Relaxed structures from a DFT study of atomic S adsorbed on α-cristobalite SiO2(101) with 2.4 OSiMe3 and 2.4 OH per nm²

They can include metastable forms and reference structures, such as a clean host or a free molecule. Learned potentials proposed many of the starting structures, and made any amorphous part.

A slab (C12H48O64SSi36), relaxed in r2SCAN+rVV10 with the first 40 atoms held:
161
Lattice="12.8567 0 0 -2.0524 12.6918 0 0 0 29" pbc="T T F"
H 7.08 2.814 5
H 3.353 5.987 5
H -0.375 9.16 5
H 8.755 12.333 5
H 1.73 0.184 5.474
H 10.859 3.357 5.474
H 7.132 6.53 5.474
H 3.405 9.703 5.474
O 5.86 1.102 6.332
O 2.133 4.275 6.332
O 11.262 7.448 6.332
O 7.535 10.621 6.332
Si 6.589 2.542 6.355
Si 2.862 5.715 6.355
Si -0.866 8.888 6.355
Si 8.264 12.061 6.355
Si 2.254 0.294 6.843
O 9.267 0.518 6.773
Si 11.383 3.467 6.843
O 5.539 3.691 6.773
Si 7.656 6.64 6.843
O 1.812 6.864 6.773
Si 3.929 9.813 6.843
O 10.941 10.037 6.773
O 0 2.816 6.898
O 9.129 5.989 6.898
O 5.402 9.162 6.898
O 1.675 12.335 6.898
Si 5.232 0.017 7.345
O 2.383 1.84 7.29
Si 1.505 3.19 7.345
O 11.512 5.013 7.29
Si 10.634 6.363 7.345
O 7.785 8.186 7.29
Si 6.907 9.536 7.345
O 4.058 11.358 7.29
O 7.806 2.577 7.414
O 4.078 5.75 7.414
O 0.351 8.923 7.414
O 9.48 12.096 7.414
Si 9.104 1.719 7.841
Si 5.373 4.89 7.845
Si 1.648 8.071 7.834
O 10.408 2.674 7.865
O 6.681 5.84 7.866
O 2.958 9.014 7.867
Si 10.777 11.237 7.851
O -0.773 12.189 7.864
O 5.286 0.641 8.836
O 10.681 6.969 8.845
O 6.962 10.152 8.842
O 1.536 3.798 8.853
O 8.906 1.1 9.311
O 5.129 4.299 9.324
O 1.41 7.5 9.323
O 10.581 10.642 9.339
O 5.87 8.23 10.228
O 2.07 11.436 10.202
Si 4.819 0.2 10.316
O 0.433 1.935 10.318
O 9.597 5.083 10.304
Si 10.208 6.57 10.336
Si 6.501 9.714 10.326
Si 1.129 3.383 10.361
O 7.333 3.774 10.643
O 3.612 6.961 10.658
O 11.08 0.596 10.759
Si 9.573 1.165 10.78
Si 5.834 4.34 10.778
Si 2.137 7.581 10.758
O -0.132 10.093 10.799
Si -1.632 10.703 10.822
O 3.717 1.237 10.879
O 9.134 7.641 10.864
O 5.365 10.726 10.871
O 0.061 4.456 10.957
O 6.068 0.207 11.337
O 9.605 2.677 11.338
Si 8.785 4.072 11.286
O 11.489 6.637 11.341
Si 5.092 7.247 11.253
Si 1.366 10.46 11.286
Si 12.553 0.917 11.352
O 2.398 3.432 11.358
O 5.867 5.845 11.363
O 2.21 9.079 11.357
O 7.727 9.771 11.372
O -1.526 12.219 11.369
O 8.682 0.23 11.74
O 4.994 3.396 11.776
Si -0.086 5.802 11.8
O 1.253 6.682 11.773
O 10.316 9.816 11.815
Si 5.288 12.03 11.829
Si 3.642 2.521 11.858
Si 8.988 8.894 11.882
O 8.537 4.704 12.748
O 5.01 7.878 12.744
H 4.73 8.792 12.85
O 1.415 11.106 12.775
O 12.554 1.483 12.858
H 1.056 11.99 12.902
H 12.214 2.379 13.071
H -0.025 8.626 13.105
H 9.366 4.888 13.239
O 3.443 2.01 13.369
O 8.779 8.372 13.373
O 5.134 11.565 13.363
O -0.185 5.55 13.479
H 7.801 1.982 13.747
S 11.38 4.321 13.818
H 2.585 6.953 13.937
H 11.292 8.267 13.879
H 6.088 1.629 13.962
C -0.491 8.343 14.048
H 4.24 4.938 14.175
H 7.877 12.611 14.301
C 7.073 1.527 14.423
H 1.256 3.873 14.446
H 6.342 9.639 14.591
H 5.558 3.884 14.661
Si 0.22 6.778 14.718
H -0.316 9.162 14.75
Si 5.455 12.437 14.754
Si 3.387 2.708 14.883
C 4.535 4.178 14.903
H 7.68 5.847 14.9
C 2.06 6.836 14.884
H 5.893 7.99 15.011
Si 8.346 8.212 14.96
H 0.976 2.317 15.2
C 1.629 3.192 15.21
H 9.404 5.964 15.235
C 6.599 8.792 15.228
C 7.268 12.352 15.171
H 7.081 2.115 15.345
H 2.448 5.952 15.391
C 8.434 6.421 15.442
H 2.306 7.706 15.502
H 9.722 10.209 15.524
H 7.58 11.37 15.526
H 3.359 11.613 15.76
H 4.545 4.652 15.889
H 9.552 0.386 15.957
H 3.317 0.506 15.993
C 9.529 9.237 15.984
H 4.942 1.191 16.102
C 3.882 1.431 16.137
H 10.49 8.738 16.118
C 4.404 11.649 16.072
H 1.527 3.68 16.183
H 4.734 10.625 16.249
C -0.549 6.225 16.303
H 11.221 6.291 16.301
H 6.469 9.097 16.27
H -0.275 5.198 16.544
H 8.235 6.318 16.514
H 9.112 9.415 16.978
H 4.458 12.19 17.019
H 3.654 1.799 17.142
H -0.166 6.878 17.095

A slab (C12H48O64SSi36), relaxed in r2SCAN+rVV10 with the first 40 atoms held:
161
Lattice="12.8567 0 0 -2.0524 12.6918 0 0 0 29" pbc="T T F"
H 7.08 2.814 5
H 3.353 5.987 5
H -0.375 9.16 5
H 8.755 12.333 5
H 1.73 0.184 5.474
H 10.859 3.357 5.474
H 7.132 6.53 5.474
H 3.405 9.703 5.474
O 5.86 1.102 6.332
O 2.133 4.275 6.332
O 11.262 7.448 6.332
O 7.535 10.621 6.332
Si 6.589 2.542 6.355
Si 2.862 5.715 6.355
Si -0.866 8.888 6.355
Si 8.264 12.061 6.355
Si 2.254 0.294 6.843
O 9.267 0.518 6.773
Si 11.383 3.467 6.843
O 5.539 3.691 6.773
Si 7.656 6.64 6.843
O 1.812 6.864 6.773
Si 3.929 9.813 6.843
O 10.941 10.037 6.773
O 0 2.816 6.898
O 9.129 5.989 6.898
O 5.402 9.162 6.898
O 1.675 12.335 6.898
Si 5.232 0.017 7.345
O 2.383 1.84 7.29
Si 1.505 3.19 7.345
O 11.512 5.013 7.29
Si 10.634 6.363 7.345
O 7.785 8.186 7.29
Si 6.907 9.536 7.345
O 4.058 11.358 7.29
O 7.806 2.577 7.414
O 4.078 5.75 7.414
O 0.351 8.923 7.414
O 9.48 12.096 7.414
Si 9.104 1.725 7.83
Si 5.375 4.892 7.85
Si 1.649 8.066 7.84
O 10.412 2.67 7.868
O 6.682 5.843 7.865
O 2.955 9.019 7.865
Si 10.774 11.234 7.852
O -0.774 12.185 7.865
O 5.273 0.613 8.85
O 1.556 3.816 8.838
O 10.683 6.992 8.833
O 6.951 10.141 8.854
O 8.872 1.143 9.314
O 5.174 4.301 9.338
O 1.444 7.452 9.311
O 10.535 10.645 9.334
O 0.459 1.894 10.212
O 9.513 5.109 10.204
Si 4.781 0.217 10.337
Si 1.094 3.377 10.322
Si 10.212 6.566 10.315
O 5.822 8.268 10.282
O 2.091 11.432 10.301
Si 6.513 9.718 10.351
O 11.068 0.607 10.677
O -0.156 10.093 10.705
Si 9.591 1.226 10.75
O 7.32 3.75 10.791
Si 5.82 4.359 10.82
O 3.613 6.939 10.753
Si 2.109 7.517 10.779
Si -1.646 10.69 10.806
O 3.722 1.304 10.86
O -0.044 4.384 10.879
O 9.124 7.619 10.869
O 5.427 10.79 10.916
Si 12.554 0.914 11.252
O 9.667 2.73 11.332
Si 8.821 4.109 11.273
O 11.466 6.567 11.329
Si 5.089 7.263 11.33
O 2.144 9.028 11.342
Si 1.309 10.417 11.307
O 6.057 0.266 11.352
O 2.323 3.436 11.364
O 5.925 5.876 11.373
O 7.746 9.763 11.391
O -1.579 12.206 11.362
O 8.684 0.329 11.744
O 1.223 6.578 11.739
O 4.915 3.474 11.815
Si -0.124 5.694 11.828
O 10.334 9.79 11.817
Si 5.302 12.128 11.773
Si 3.582 2.558 11.878
Si 9.008 8.873 11.888
O 12.495 1.569 12.733
H 12.252 2.496 12.824
O 8.878 4.73 12.77
O 5.097 7.853 12.829
O 1.097 11.063 12.769
H 8.417 5.559 12.933
H 4.703 8.73 13.036
H 7.402 2.253 13.103
H 1.934 11.257 13.241
O 3.37 2.042 13.37
O -0.291 5.246 13.365
O 8.81 8.326 13.377
O 5.255 11.845 13.447
H 0.317 8.333 13.62
S 3.93 10.678 13.841
H 11.452 8.087 13.915
H 8.055 12.323 13.949
H 5.948 1.828 14.001
H 10.026 1.374 14.133
C 7.032 1.934 14.076
C -0.41 7.945 14.339
H 2.417 6.287 14.371
H 6.676 6.366 14.358
H 6.201 9.593 14.54
Si 7.836 0.371 14.647
C 9.692 0.429 14.567
H 0.944 3.333 14.632
Si -0.021 6.168 14.737
H 7.245 2.743 14.781
Si 8.233 8.204 14.925
H 0.546 1.658 14.997
Si 2.991 1.969 14.976
H 8.171 5.713 15.074
C 7.445 6.528 15.118
H 0.423 12.257 15.052
C 1.222 2.476 15.248
C 1.773 6.074 15.229
H -0.336 8.57 15.232
C 7.013 9.554 15.264
H 7.518 10.521 15.288
H 2.145 12.51 15.3
H 4.302 4.052 15.362
C 3.207 0.213 15.539
H 10.127 0.342 15.566
H 2.057 5.104 15.635
H 10.692 5.403 15.704
C 4.145 3.114 15.901
C 11.734 5.406 16.03
H 1.988 6.829 15.991
H 10.13 9.386 15.975
H 5.123 2.659 16.064
H 6.95 6.465 16.091
H 10.367 7.644 16.11
C 9.621 8.433 16.142
H 12.03 4.367 16.193
H 6.562 9.392 16.247
H 1.068 2.745 16.296
C 5.157 12.51 16.293
H 4.071 12.552 16.364
H 5.478 11.498 16.536
H 3.065 0.138 16.621
H 3.732 3.361 16.883
H 7.629 0.499 17.042
H 11.793 5.926 16.989
H 9.2 8.455 17.151

A slab (C12H48O64SSi36), relaxed in r2SCAN+rVV10 with the first 40 atoms held:
161
Lattice="12.8567 0 0 -2.0524 12.6918 0 0 0 29" pbc="T T F"
H 7.08 2.814 5
H 3.353 5.987 5
H -0.375 9.16 5
H 8.755 12.333 5
H 1.73 0.184 5.474
H 10.859 3.357 5.474
H 7.132 6.53 5.474
H 3.405 9.703 5.474
O 5.86 1.102 6.332
O 2.133 4.275 6.332
O 11.262 7.448 6.332
O 7.535 10.621 6.332
Si 6.589 2.542 6.355
Si 2.862 5.715 6.355
Si -0.866 8.888 6.355
Si 8.264 12.061 6.355
Si 2.254 0.294 6.843
O 9.267 0.518 6.773
Si 11.383 3.467 6.843
O 5.539 3.691 6.773
Si 7.656 6.64 6.843
O 1.812 6.864 6.773
Si 3.929 9.813 6.843
O 10.941 10.037 6.773
O 0 2.816 6.898
O 9.129 5.989 6.898
O 5.402 9.162 6.898
O 1.675 12.335 6.898
Si 5.232 0.017 7.345
O 2.383 1.84 7.29
Si 1.505 3.19 7.345
O 11.512 5.013 7.29
Si 10.634 6.363 7.345
O 7.785 8.186 7.29
Si 6.907 9.536 7.345
O 4.058 11.358 7.29
O 7.806 2.577 7.414
O 4.078 5.75 7.414
O 0.351 8.923 7.414
O 9.48 12.096 7.414
Si 9.104 1.722 7.836
Si 5.376 4.891 7.848
Si 1.649 8.069 7.84
O 10.41 2.671 7.867
O 6.681 5.845 7.866
O 2.957 9.016 7.865
Si 10.778 11.235 7.853
O -0.774 12.19 7.865
O 5.27 0.64 8.833
O 1.53 3.812 8.844
O 10.676 6.996 8.829
O 6.938 10.149 8.847
O 8.882 1.121 9.312
O 5.181 4.296 9.336
O 1.432 7.489 9.326
O 10.583 10.641 9.343
O 9.563 5.097 10.233
O 2.106 11.422 10.247
Si 4.82 0.205 10.319
O 0.456 1.903 10.258
Si 1.101 3.382 10.342
Si 10.227 6.57 10.319
O 5.85 8.251 10.277
Si 6.499 9.73 10.345
O 11.081 0.574 10.677
O 3.62 6.939 10.7
Si 9.59 1.175 10.757
O 7.352 3.76 10.77
Si 5.844 4.333 10.81
Si 2.124 7.534 10.782
O -0.119 10.1 10.793
Si -1.625 10.682 10.827
O 3.713 1.24 10.872
O -0.002 4.399 10.949
O 9.129 7.61 10.877
O 5.397 10.764 10.923
O 6.092 0.266 11.306
Si 12.55 0.897 11.276
O 9.689 2.692 11.316
O 2.373 3.432 11.335
Si 8.857 4.077 11.274
O 11.504 6.606 11.301
Si 5.093 7.24 11.29
Si 1.379 10.432 11.309
O 5.908 5.848 11.387
O 2.201 9.041 11.376
O 7.753 9.777 11.356
O -1.543 12.202 11.384
O 8.699 0.289 11.758
O 4.959 3.411 11.792
O 1.252 6.61 11.765
O 10.333 9.78 11.816
Si 5.298 12.095 11.839
Si 3.607 2.524 11.85
Si -0.106 5.74 11.855
Si 8.992 8.879 11.878
O 12.492 1.524 12.77
O 8.91 4.659 12.787
O 5.05 7.834 12.8
O 1.415 11.069 12.802
H 12.134 2.411 12.877
H 4.674 8.709 12.938
H 1.042 11.948 12.93
H 8.446 5.479 12.979
O 3.361 1.993 13.348
O -0.32 5.365 13.403
O 8.739 8.335 13.361
O 5.082 11.707 13.385
H -0.006 8.44 13.503
H 7.475 2.124 13.629
H 11.142 8.168 13.847
H 9.826 1.824 13.877
H 5.817 1.661 13.994
H 3.775 4.95 14.215
H 6.462 9.937 14.214
H 6.753 6.139 14.281
C -0.711 8.079 14.258
C 6.836 1.663 14.385
H 0.857 3.567 14.416
H 5.167 4 14.728
H 2.176 6.764 14.685
Si -0.258 6.347 14.758
Si 5.308 12.612 14.763
C 9.954 1.631 14.94
Si 3.123 2.64 14.868
C 4.119 4.214 14.946
Si 8.057 8.159 14.864
H 0.799 1.909 15.019
C 1.301 2.873 15.13
H 8.279 5.649 15.06
C 7.483 6.395 15.055
H -0.636 8.759 15.11
C 6.592 9.281 15.074
H 11.014 1.677 15.181
H 5.672 8.71 15.208
H 6.866 2.298 15.273
C 1.468 6.426 15.446
S 7.365 12.634 15.376
H 9.418 2.38 15.519
H 10.421 5.51 15.575
H 3.271 11.619 15.694
H 1.821 5.476 15.842
H 3.273 0.421 15.944
H 4.069 4.683 15.932
C 11.438 5.544 15.97
H 6.958 6.307 16.012
H 9.671 9.63 15.999
H 6.741 9.911 15.953
C 3.702 1.409 16.133
H 1.104 3.244 16.139
H 11.756 4.513 16.146
C 4.289 11.765 16.061
H 4.784 1.306 16.17
H 10.185 7.945 16.16
C 9.321 8.606 16.152
H 1.491 7.158 16.259
H 4.704 10.786 16.296
H 11.416 6.057 16.933
H 4.25 12.346 16.983
H 3.364 1.724 17.124
H 8.853 8.562 17.14

A slab (C12H48O64SSi36, net moment 2 μB), relaxed in r2SCAN+rVV10 with the first 40 atoms held:
161
Lattice="12.8567 0 0 -2.0524 12.6918 0 0 0 29" pbc="T T F"
H 7.08 2.814 5
H 3.353 5.987 5
H -0.375 9.16 5
H 8.755 12.333 5
H 1.73 0.184 5.474
H 10.859 3.357 5.474
H 7.132 6.53 5.474
H 3.405 9.703 5.474
O 5.86 1.102 6.332
O 2.133 4.275 6.332
O 11.262 7.448 6.332
O 7.535 10.621 6.332
Si 6.589 2.542 6.355
Si 2.862 5.715 6.355
Si -0.866 8.888 6.355
Si 8.264 12.061 6.355
Si 2.254 0.294 6.843
O 9.267 0.518 6.773
Si 11.383 3.467 6.843
O 5.539 3.691 6.773
Si 7.656 6.64 6.843
O 1.812 6.864 6.773
Si 3.929 9.813 6.843
O 10.941 10.037 6.773
O 0 2.816 6.898
O 9.129 5.989 6.898
O 5.402 9.162 6.898
O 1.675 12.335 6.898
Si 5.232 0.017 7.345
O 2.383 1.84 7.29
Si 1.505 3.19 7.345
O 11.512 5.013 7.29
Si 10.634 6.363 7.345
O 7.785 8.186 7.29
Si 6.907 9.536 7.345
O 4.058 11.358 7.29
O 7.806 2.577 7.414
O 4.078 5.75 7.414
O 0.351 8.923 7.414
O 9.48 12.096 7.414
Si 9.104 1.723 7.833
Si 5.376 4.891 7.846
Si 1.649 8.067 7.839
O 10.411 2.672 7.866
O 6.681 5.845 7.866
O 2.955 9.017 7.866
Si 10.777 11.236 7.852
O -0.773 12.188 7.866
O 5.291 0.64 8.833
O 1.534 3.806 8.846
O 10.682 7 8.828
O 6.91 10.135 8.858
O 8.886 1.126 9.309
O 5.179 4.281 9.327
O 1.436 7.467 9.318
O 10.573 10.647 9.342
O 9.555 5.095 10.202
O 2.092 11.434 10.221
Si 4.82 0.21 10.312
O 0.458 1.903 10.272
Si 1.105 3.382 10.345
Si 10.222 6.566 10.312
O 5.828 8.254 10.32
Si 6.48 9.73 10.368
O 11.081 0.574 10.683
O 3.612 6.919 10.729
Si 9.592 1.184 10.755
O 3.711 1.253 10.842
O 7.357 3.737 10.752
Si 5.854 4.324 10.795
Si 2.12 7.523 10.777
O -0.128 10.102 10.775
Si -1.633 10.686 10.823
O 0.002 4.405 10.938
O 9.123 7.607 10.868
O 5.393 10.768 10.971
O 6.065 0.249 11.333
Si 12.547 0.899 11.287
O 9.701 2.702 11.312
O 2.373 3.436 11.344
Si 8.857 4.079 11.254
O 5.937 5.841 11.349
O 11.486 6.594 11.311
Si 5.087 7.219 11.323
O 2.194 9.042 11.335
Si 1.374 10.43 11.269
O 7.754 9.779 11.359
O -1.548 12.201 11.392
O 8.69 0.3 11.742
Si 3.616 2.525 11.838
O 4.965 3.414 11.785
O 1.232 6.626 11.771
O 10.335 9.776 11.812
Si -0.114 5.736 11.854
Si 8.993 8.875 11.869
Si 5.291 12.108 11.871
O 12.482 1.52 12.784
O 8.907 4.692 12.754
O 5.063 7.746 12.846
O 1.415 11.054 12.774
H 12.123 2.406 12.896
H 8.399 5.489 12.935
H 1.118 11.958 12.926
H 4.411 8.398 13.165
O 3.386 1.966 13.327
O -0.316 5.342 13.401
O 8.76 8.338 13.359
H 7.663 2.288 13.485
O 5.132 11.816 13.45
H -0.004 8.426 13.552
H 11.146 8.136 13.887
H 6.053 1.836 14.036
H 6.215 9.665 14.118
H 6.68 6.176 14.185
H 7.967 11.957 14.224
H 10 1.019 14.264
C 7.108 1.843 14.314
H 3.814 4.901 14.254
C -0.707 8.045 14.299
H 0.922 3.505 14.478
H 2.19 6.706 14.635
S 3.111 9.668 14.563
Si 7.725 0.124 14.687
C 9.597 0.126 14.746
H 5.217 3.96 14.755
Si -0.241 6.305 14.765
Si 8.044 8.142 14.84
Si 3.188 2.571 14.868
C 4.165 4.155 14.972
H 8.17 5.64 15.006
C 7.391 6.404 14.984
H 0.85 1.846 15.068
C 6.669 9.368 15.061
H 7.233 2.505 15.175
C 1.371 2.799 15.178
H -0.638 8.706 15.167
C 1.499 6.387 15.421
H 10.459 5.435 15.604
H 7.048 10.263 15.554
H 5.884 8.943 15.693
H 9.965 0.108 15.775
H 3.496 0.299 15.802
H 1.86 5.443 15.824
H 6.836 6.318 15.923
H 4.105 4.604 15.966
C 11.481 5.478 15.985
H 9.742 9.473 16.038
C 3.843 1.304 16.058
H 4.931 1.29 16.078
H 11.815 4.45 16.144
H 1.199 3.167 16.193
H 1.543 7.133 16.221
H 10.111 7.753 16.198
C 9.303 8.481 16.169
H 3.879 12.003 16.2
C 4.949 12.193 16.285
H 5.422 11.271 16.623
H 11.469 5.981 16.954
H 7.145 0.253 17.067
H 3.496 1.522 17.072
H 8.804 8.467 17.143

A slab (C12H48O64Si36), relaxed in r2SCAN+rVV10 with the first 40 atoms held:
160
Lattice="12.8567 0 0 -2.0524 12.6918 0 0 0 29" pbc="T T F"
H 7.08 2.814 5
H 3.353 5.987 5
H -0.375 9.16 5
H 8.755 12.333 5
H 1.73 0.184 5.474
H 10.859 3.357 5.474
H 7.132 6.53 5.474
H 3.405 9.703 5.474
O 5.86 1.102 6.332
O 2.133 4.275 6.332
O 11.262 7.448 6.332
O 7.535 10.621 6.332
Si 6.589 2.542 6.355
Si 2.862 5.715 6.355
Si -0.866 8.888 6.355
Si 8.264 12.061 6.355
Si 2.254 0.294 6.843
O 9.267 0.518 6.773
Si 11.383 3.467 6.843
O 5.539 3.691 6.773
Si 7.656 6.64 6.843
O 1.812 6.864 6.773
Si 3.929 9.813 6.843
O 10.941 10.037 6.773
O 0 2.816 6.898
O 9.129 5.989 6.898
O 5.402 9.162 6.898
O 1.675 12.335 6.898
Si 5.232 0.017 7.345
O 2.383 1.84 7.29
Si 1.505 3.19 7.345
O 11.512 5.013 7.29
Si 10.634 6.363 7.345
O 7.785 8.186 7.29
Si 6.907 9.536 7.345
O 4.058 11.358 7.29
O 7.806 2.577 7.414
O 4.078 5.75 7.414
O 0.351 8.923 7.414
O 9.48 12.096 7.414
Si 9.104 1.724 7.83
Si 1.648 8.068 7.839
O 10.411 2.671 7.866
Si 5.376 4.89 7.85
O 6.681 5.844 7.866
O 2.957 9.016 7.866
Si 10.778 11.235 7.855
O -0.774 12.189 7.865
O 5.292 0.626 8.838
O 1.534 3.81 8.842
O 10.678 6.998 8.83
O 6.92 10.151 8.85
O 8.873 1.126 9.303
O 5.182 4.294 9.34
O 1.423 7.483 9.322
O 10.584 10.643 9.346
O 9.554 5.086 10.198
Si 4.827 0.208 10.325
O 0.479 1.89 10.268
Si 1.105 3.378 10.339
Si 10.221 6.557 10.313
O 5.83 8.253 10.273
Si 6.484 9.729 10.35
O 2.094 11.433 10.261
O 11.086 0.581 10.644
Si 9.593 1.178 10.739
O 3.606 6.925 10.697
O 3.732 1.273 10.84
O 7.348 3.757 10.78
Si 5.843 4.337 10.816
Si 2.111 7.524 10.778
O -0.124 10.102 10.805
Si -1.632 10.678 10.834
O -0.013 4.389 10.925
O 9.12 7.591 10.879
O 5.386 10.75 10.963
O 6.082 0.249 11.338
Si 12.543 0.896 11.274
O 9.689 2.691 11.309
O 2.373 3.449 11.334
Si 8.86 4.077 11.26
O 11.485 6.581 11.313
Si 5.079 7.236 11.284
O 7.749 9.767 11.349
Si 1.377 10.428 11.315
O 5.912 5.856 11.378
O 2.195 9.032 11.367
O -1.565 12.194 11.404
O 8.711 0.272 11.725
Si 3.607 2.536 11.843
O 4.954 3.432 11.813
Si -0.116 5.715 11.848
O 1.232 6.603 11.759
O 10.328 9.762 11.816
Si 8.984 8.864 11.874
Si 5.304 12.096 11.864
O 12.444 1.525 12.765
O 8.942 4.69 12.758
O 5.029 7.827 12.795
O 1.425 11.042 12.816
H 12.092 2.415 12.866
H 8.462 5.503 12.945
H 4.617 8.685 12.933
H 1.117 11.943 12.957
O 3.342 1.966 13.314
O -0.311 5.307 13.392
O 8.721 8.336 13.362
O 5.165 11.769 13.434
H 7.86 2.2 13.555
H 0.096 8.408 13.587
H 11.244 8.106 13.91
H 10.108 0.407 14.014
H 6.211 1.847 14.066
H 6.353 9.846 14.218
H 6.768 6.066 14.263
C -0.608 8.01 14.323
C 7.26 1.775 14.363
H 2.286 6.498 14.525
H 0.956 3.399 14.614
Si 7.758 0.015 14.716
Si -0.16 6.257 14.76
Si 3.085 2.175 14.939
H 4.048 4.455 14.941
Si 8.029 8.118 14.854
H 7.937 11.603 14.943
C 7.563 12.625 14.864
H 0.664 1.712 15.022
H 8.309 5.618 15.034
C 7.494 6.343 15.034
C 6.534 9.205 15.08
H 7.411 2.41 15.24
C 1.296 2.573 15.242
H 5.64 8.598 15.231
H -0.545 8.656 15.203
C 1.608 6.242 15.344
H 4.476 0.174 15.361
H 0.708 12.473 15.442
H 5.239 3.285 15.5
C 4.183 3.554 15.544
C 3.507 0.535 15.708
H 1.911 5.277 15.748
H 10.535 5.472 15.661
H 9.928 0.469 15.766
C 11.566 5.483 16.017
H 6.976 6.242 15.993
H 9.671 9.573 15.994
H 6.655 9.847 15.953
H 4.185 11.255 16.04
H 1.746 6.991 16.129
H 10.15 7.881 16.145
C 9.296 8.557 16.145
H 11.865 4.447 16.196
H 1.143 2.856 16.287
C 4.887 12.059 16.268
H 3.945 3.813 16.579
H 6.386 0.156 16.782
H 3.541 0.591 16.799
H 11.593 6.01 16.974
H 5.624 11.667 16.971
H 8.835 8.517 17.136
